Relaxed surfaces of V5S8 (C2/m)

Miller indices refer to the conventional cell with roughly a = 11.2 Å, b = 6.5 Å, c = 8.0 Å, beta = 136.0°. A slab's termination, or an adsorbate's site, needn't be the most stable one. Unless it was free, the lattice is the bulk crystal's, which may come from another functional.

A (110) slab (48 S and 30 V atoms), relaxed in PBEsol:
78
Lattice="6.4508 0 0 -2.9917 12.5375 0 0 0 27.5825" pbc="T T F"
S 3.277 2.592 7.238
S 1.781 8.86 7.238
S 2.344 5.579 7.311
S 0.848 11.848 7.311
S 0.653 0.142 7.677
S -0.222 3.187 7.728
S -0.843 6.411 7.677
S -1.718 9.456 7.728
V 4.323 4.578 7.894
V 2.827 10.847 7.894
V 5.057 1.132 7.956
V 3.561 7.4 7.956
V 1.831 3.751 8.744
V 0.335 10.02 8.744
V 0.086 0.186 9.946
V -1.41 6.455 9.946
S 3.878 4.313 10.004
S 2.382 10.582 10.004
S 4.449 1.118 10.052
V -0.542 2.9 10.115
S 2.953 7.387 10.053
V -2.038 9.169 10.115
S 1.569 1.936 10.159
S 0.073 8.205 10.159
S 0.542 5.017 10.319
S -0.954 11.286 10.319
S 4.927 6.111 12.284
S 3.431 12.38 12.284
V 1.031 1.974 12.406
S 5.396 2.933 12.399
V -0.464 8.243 12.406
S 3.9 9.201 12.399
S 2.463 3.734 12.674
V 0.414 4.696 12.723
S 0.967 10.003 12.674
V -1.082 10.965 12.722
S 2.971 0.54 12.821
S 1.475 6.809 12.821
V 5.08 1.072 13.791
V 3.584 7.34 13.791
S 0.738 1.603 14.761
S -0.758 7.872 14.761
V 1.798 3.716 14.86
S -0.251 4.677 14.908
V 0.303 9.985 14.86
S -1.746 10.946 14.908
V 2.677 0.169 15.176
S 3.268 5.479 15.183
V 1.181 6.438 15.176
S 1.772 11.748 15.183
S 3.736 2.3 15.299
S 2.24 8.569 15.299
S 1.67 3.395 17.264
S 0.174 9.663 17.264
S 2.139 0.207 17.424
S 0.644 6.476 17.424
S 5.71 1.025 17.53
V 2.754 5.511 17.467
S 4.215 7.294 17.53
V 1.258 11.78 17.467
V 3.623 1.957 17.637
S 4.785 4.098 17.579
V 2.127 8.226 17.637
S 3.289 10.367 17.579
V 0.382 4.661 18.838
V -1.114 10.929 18.838
V 5.102 1.011 19.627
V 3.606 7.28 19.627
V 4.34 3.834 19.689
V 2.844 10.103 19.689
S 3.056 2.001 19.906
S 2.435 5.225 19.855
S 1.56 8.27 19.906
S 0.939 11.493 19.855
S -0.131 2.832 20.271
S -1.065 5.82 20.344
S -1.627 9.101 20.271
S -2.56 12.089 20.344
